Relaxed crystal structures

B2O2S (I41), relaxed in r2SCAN:
{"group": "I4_1", "cell": {"a": 6.71, "c": 8.049}, "sites": [["B", "8b", 0.8067, 0.1139, 0.201], ["O", "8b", 0.8204, 0.1428, 0.3689], ["S", "4a", 0, 0, 0.0715]]}

BaAu2O2 (I41/amd), relaxed in r2SCAN:
{"group": "I4_1/amd", "origin": 2, "cell": {"a": 6.008, "c": 10.611}, "sites": [["Ba", "4a", 0, 0.75, 0.125], ["Au", "8d", 0, 0, 0.5], ["O", "8e", 0, 0.25, 0.629]]}

RaCu2O2 (I41/amd), relaxed in r2SCAN:
{"group": "I4_1/amd", "origin": 2, "cell": {"a": 5.855, "c": 10.187}, "sites": [["Ra", "4a", 0, 0.75, 0.125], ["Cu", "8d", 0, 0, 0.5], ["O", "8e", 0, 0.25, 0.607]]}

Sr(OH)2 (Aea2), relaxed in r2SCAN:
{"group": "Aea2", "cell": {"a": 6.743, "b": 5.73, "c": 6.335}, "sites": [["Sr", "4a", 0, 0, 0], ["O", "8b", 0.3256, 0.339, 0.3353], ["H", "8b", 0.3653, 0.4878, 0.393]]}

Rb2BeO2 (I4/mmm), relaxed in r2SCAN:
{"group": "I4/mmm", "cell": {"a": 4.103, "c": 12.385}, "sites": [["Rb", "4e", 0, 0, 0.3436], ["O", "4e", 0, 0, 0.1155], ["Be", "2a", 0, 0, 0]]}

Ra2PtO2 (I4/mmm), relaxed in r2SCAN:
{"group": "I4/mmm", "cell": {"a": 4.063, "c": 13.355}, "sites": [["Ra", "4e", 0, 0, 0.3577], ["O", "4e", 0, 0, 0.1557], ["Pt", "2a", 0, 0, 0]]}

Cs2BeO2 (I4/mmm), relaxed in r2SCAN:
{"group": "I4/mmm", "cell": {"a": 4.352, "c": 12.864}, "sites": [["Cs", "4e", 0, 0, 0.3453], ["O", "4e", 0, 0, 0.1114], ["Be", "2a", 0, 0, 0]]}

Li2BeO2 (P42/nmc), relaxed in r2SCAN:
{"group": "P4_2/nmc", "origin": 1, "cell": {"a": 2.975, "c": 8.4}, "sites": [["Be", "2a", 0, 0, 0], ["O", "4d", 0, 0.5, 0.1087], ["Li", "4c", 0, 0, 0.2802]]}

Li2MgO2 (I-42d), relaxed in r2SCAN:
{"group": "I-42d", "cell": {"a": 4.974, "c": 8.31}, "sites": [["Li", "8c", 0, 0, 0.3203], ["Mg", "4a", 0, 0, 0], ["O", "8d", 0.2144, 0.25, 0.125]]}
